Relaxed structures from a DFT study of the aqueous equilibrium [Ru(H2O)6]³⁺ + N2H4 ⇌ [Ru(N2H4)(H2O)5]³⁺ + H2O; ligand, in any protonation state: hydrazine

They can include metastable forms and fragments. Learned potentials proposed many of the starting structures.

A dissolved species (14 H, 2 N, 5 O and 1 Ru atoms, charge +3, doublet), relaxed in B3LYP-D4 in a continuum of water:
22
pbc="F F F"
Ru -0.068 0.402 -0.171
N 0.851 -1.428 0.334
N -0.118 -2.427 0.719
H 1.537 -1.347 1.098
H 1.36 -1.804 -0.478
H -0.992 -2.226 0.173
H 0.221 -3.387 0.551
O -1.601 -0.686 -0.566
O 1.652 1.536 0.308
O 0.639 0.258 -2.101
O -1.002 2.21 -0.749
O -0.699 0.68 1.777
H -2.411 -0.187 -0.763
H -0.084 0.434 2.491
H -1.118 2.856 -0.03
H 1.678 2.443 -0.042
H 0.725 -0.624 -2.505
H -0.346 -2.327 1.721
H -1.887 2.094 -1.139
H 0.165 0.811 -2.748
H 2.525 1.145 0.131
H -1.024 1.574 1.988

A dissolved species (14 H, 2 N, 5 O and 1 Ru atoms, charge +3, doublet), relaxed in B3LYP-D4 in a continuum of water:
22
pbc="F F F"
Ru 0.108 0.393 -0.141
N -0.582 -1.02 1.226
N -0.689 -2.338 0.648
H -1.517 -0.743 1.55
H 0.014 -1.036 2.066
H -1.442 -2.852 1.113
H 0.187 -2.837 0.829
O 0.818 1.842 -1.535
O -0.433 -0.982 -1.532
O 0.629 1.738 1.319
O 1.992 -0.374 -0.025
O -1.748 1.219 -0.31
H 0.132 2.187 -2.134
H 1.534 1.524 -2.113
H -0.642 -1.81 -0.982
H 0.215 -1.203 -2.226
H -0.013 1.918 2.03
H 0.972 2.597 1.012
H 2.695 0.087 -0.518
H 2.126 -1.332 -0.147
H -2.537 0.832 0.11
H -1.817 2.188 -0.24

A dissolved species (14 H, 2 N, 5 O and 1 Ru atoms, charge +3, doublet), relaxed in B3LYP-D4 in a continuum of water:
22
pbc="F F F"
Ru 0.402 0.076 0.174
N -1.679 0.132 -0.153
N -2.131 -1.002 -0.925
H -2.183 0.102 0.744
H -1.994 0.984 -0.637
H -1.492 -1.801 -0.689
H -3.118 -1.236 -0.734
O 2.48 -0.021 0.555
O 0.106 -0.07 2.209
O 0.209 -1.818 -0.075
O 0.756 0.363 -1.841
O 0.532 2.175 0.404
H -0.679 -0.551 2.529
H -0.202 2.639 0.841
H 1.048 -2.306 -0.132
H 3.037 0.387 -0.132
H 0.211 1.031 -2.294
H 1.681 0.547 -2.084
H 1.353 2.52 0.796
H -2.026 -0.805 -1.932
H 0.865 -0.418 2.712
H 2.822 -0.927 0.663

A dissolved species (14 H, 2 N, 5 O and 1 Ru atoms, charge +3, doublet), relaxed in B3LYP-D4 in a continuum of water:
22
pbc="F F F"
Ru 0.014 -0.421 -0.306
N -0.424 1.445 0.569
N 0.165 1.546 1.876
H -0.086 2.237 0.004
H -1.44 1.567 0.685
H -0.018 0.638 2.359
H -0.216 2.338 2.419
O 2.016 0.012 0.165
O 0.237 0.466 -2.199
O -0.177 -1.109 1.477
O -1.976 -0.874 -0.774
O 0.483 -2.248 -1.186
H 2.583 0.194 -0.605
H -2.559 -0.969 0
H -0.518 0.469 -2.812
H -0.271 -2.849 -1.322
H -0.909 -1.742 1.574
H 1.189 1.655 1.787
H -2.412 -0.221 -1.351
H 2.463 -0.695 0.665
H 0.677 1.33 -2.277
H 1.179 -2.769 -0.748

A dissolved species (14 H, 2 N, 5 O and 1 Ru atoms, charge +3, doublet), relaxed in B3LYP-D4 in a continuum of water:
22
pbc="F F F"
Ru -0.457 0.028 -0.045
N 1.444 0.424 0.778
N 2.33 -0.711 0.666
H 1.915 1.232 0.349
H 1.357 0.636 1.781
H 2.798 -0.702 -0.255
H 3.052 -0.717 1.404
O 0.336 -0.071 -1.948
O -1.345 0.249 1.802
O -0.881 2.073 -0.371
O -0.017 -1.811 0.292
O -2.387 -0.402 -0.8
H 1.729 -1.57 0.709
H 1.035 0.566 -2.18
H -0.316 -0.044 -2.672
H -2.221 -0.169 1.887
H -0.842 0.005 2.599
H -0.144 2.696 -0.49
H -1.537 2.282 -1.059
H -0.68 -2.451 -0.018
H -2.508 -0.213 -1.747
H -2.661 -1.329 -0.682

A dissolved species (14 H, 2 N, 5 O and 1 Ru atoms, charge +3, doublet), relaxed in B3LYP-D4 in a continuum of water:
22
pbc="F F F"
Ru 0.015 -0.392 0.234
N -0.553 1.612 0.178
N 0.11 2.339 -0.879
H -0.288 2.049 1.069
H -1.574 1.713 0.106
H 0.225 3.317 -0.597
H -0.497 2.323 -1.704
O 1.07 -0.036 1.939
O -1.576 -0.962 1.403
O 0.64 -2.433 0.339
O 1.605 0.234 -0.852
O -1.071 -0.789 -1.438
H 1.654 0.743 1.985
H 1.558 -0.791 2.317
H -2.396 -0.437 1.374
H -1.832 -1.902 1.367
H 1.591 -2.565 0.181
H 0.187 -3.038 -0.274
H 1.866 -0.289 -1.631
H 1.355 1.179 -1.129
H -1.047 -0.179 -2.198
H -1.044 -1.697 -1.79

A dissolved species (14 H, 2 N, 5 O and 1 Ru atoms, charge +3, doublet), relaxed in B3LYP-D4 in a continuum of water:
22
pbc="F F F"
Ru -0.358 0.004 -0.254
N 1.567 -0.368 0.523
N 1.537 -0.643 1.94
H 1.977 -1.195 0.068
H 2.228 0.407 0.371
H 1.558 0.243 2.47
H 0.621 -1.11 2.142
O -0.441 1.801 0.763
O 0.386 1.032 -1.946
O -2.338 0.316 -0.939
O -0.978 -0.958 1.285
O -0.278 -1.709 -1.4
H -0.245 1.603 -2.418
H -1.174 2.393 0.516
H -2.551 -0.117 -1.785
H -1.142 -2.067 -1.674
H -1.942 -1.079 1.308
H 2.334 -1.226 2.241
H 0.237 -2.465 -1.066
H -2.574 1.252 -1.063
H 1.214 1.536 -1.866
H 0.364 2.349 0.783

A dissolved species (14 H, 2 N, 5 O and 1 Ru atoms, charge +3, doublet), relaxed in B3LYP-D4 in a continuum of water:
22
pbc="F F F"
Ru -0.418 -0.047 -0.073
N 1.527 0.47 0.552
N 2.439 -0.645 0.457
H 1.933 1.251 0.019
H 1.518 0.764 1.539
H 2.808 -0.714 -0.505
H 3.233 -0.557 1.111
O 0.243 -0.301 -2.014
O -1.16 0.338 1.814
O -0.921 1.941 -0.598
O 0.095 -1.833 0.401
O -2.334 -0.69 -0.703
H 1.882 -1.512 0.646
H 0.892 0.34 -2.356
H -0.454 -0.38 -2.69
H -2.025 -0.062 2.019
H -0.589 0.16 2.583
H -1.871 2.134 -0.684
H -0.536 2.669 -0.081
H -0.579 -2.5 0.186
H -3.058 -0.519 -0.076
H -2.624 -0.305 -1.549

A dissolved species with 12 outer waters (38 H, 2 N, 17 O and 1 Ru atoms, charge +3, doublet), relaxed in B3LYP-D4 in a continuum of water:
58
pbc="F F F"
Ru 0.471 1.37 -0.334
N 1.056 -0.456 0.54
N -0.03 -1.4 0.7
H 1.457 -0.289 1.476
H 1.783 -0.92 -0.015
H -0.858 -1.01 0.214
H 0.251 -2.333 0.277
O -1.383 0.84 -0.019
O 2.474 1.848 -0.749
O 0.404 0.526 -2.223
O -0.143 3.226 -1.153
O 0.697 2.317 1.452
H -1.992 1.409 -0.517
H 0.829 1.765 2.274
H -0.524 3.779 -0.43
H 2.576 2.543 -1.42
H 0.874 -0.349 -2.332
H -0.287 -1.488 1.714
H -0.869 3.138 -1.839
H -0.51 0.408 -2.597
H 3.054 1.071 -1.035
H 0.082 3.09 1.596
O 3.174 -4.54 0.688
H 3.161 -4.366 1.643
H 4.006 -4.147 0.381
O -2.049 2.986 -2.986
H -2.186 2.02 -3.116
H -2.904 3.33 -2.686
O 0.993 -3.524 -0.614
H 1.771 -3.915 -0.145
H 0.41 -4.276 -0.884
O -0.988 4.321 1.246
H -1.854 4.055 1.662
H -0.783 5.208 1.58
O -2.652 0.675 2.324
H -3.49 0.226 2.136
H -2.17 0.708 1.448
O 1.776 -1.739 -2.479
H 1.835 -2.131 -3.363
H 1.487 -2.466 -1.864
O 1.262 0.559 3.314
H 0.517 -0.04 3.562
H 1.752 0.757 4.125
O 3.859 -0.222 -1.525
H 3.188 -0.854 -1.883
H 4.304 -0.693 -0.804
O -0.615 -5.603 -1.385
H -1.441 -5.663 -0.88
H -0.9 -5.533 -2.31
O -2.062 0.234 -3.24
H -2.674 -0.273 -2.682
H -2.129 -0.16 -4.125
O -0.868 -1.099 3.35
H -1.204 -1.745 3.989
H -1.623 -0.498 3.119
O -3.21 3.389 2.438
H -4.036 3.526 1.949
H -3.068 2.411 2.435

A dissolved species with 12 outer waters (38 H, 2 N, 17 O and 1 Ru atoms, charge +3, doublet), relaxed in B3LYP-D4 in a continuum of water:
58
pbc="F F F"
Ru -0.13 -0.543 -0.676
N -1.129 -1.629 0.799
N -0.969 -3.051 0.597
H -2.131 -1.427 0.725
H -0.844 -1.375 1.762
H -1.684 -3.548 1.137
H -0.06 -3.314 0.986
O 0.937 0.555 -2.166
O -0.426 -2.189 -1.851
O 0.109 1.139 0.47
O 1.638 -1.35 -0.063
O -1.912 0.181 -1.322
H 0.395 0.889 -2.907
H 1.726 0.065 -2.501
H -0.675 -2.907 -1.206
H 0.319 -2.518 -2.443
H -0.46 1.191 1.308
H -0.075 1.978 -0.052
H 2.378 -1.239 -0.71
H 1.96 -1.229 0.883
H -2.488 0.602 -0.594
H -1.812 0.837 -2.067
O 3.043 -1.087 -2.339
H 3.963 -0.982 -2.623
H 2.677 -1.877 -2.81
O -0.124 -1.054 3.489
H 0.833 -1.052 3.249
H -0.214 -1.619 4.27
O 2.516 1.725 1.844
H 1.739 1.606 1.257
H 3.244 1.976 1.255
O -1.369 1.194 2.603
H -0.982 0.453 3.124
H -1.27 2.02 3.137
O 1.542 -3.093 -3.354
H 1.35 -3.117 -4.305
H 1.761 -4.026 -3.092
O -0.53 3.332 -0.885
H 0.099 4.069 -0.853
H -1.37 3.67 -0.486
O -1.203 1.963 -3.158
H -1.753 2.396 -3.828
H -0.975 2.649 -2.486
O 2.384 -0.896 2.406
H 2.589 0.073 2.314
H 3.185 -1.323 2.746
O -2.959 3.994 0.188
H -3.565 4.478 -0.397
H -2.956 4.496 1.019
O -3.297 1.239 0.601
H -3.292 2.208 0.437
H -2.712 1.135 1.386
O 2.126 -5.623 -2.594
H 2.912 -5.667 -2.026
H 1.416 -6.012 -2.059
O -1.09 3.499 4.047
H -1.912 4.002 4.164
H -0.471 4.132 3.651
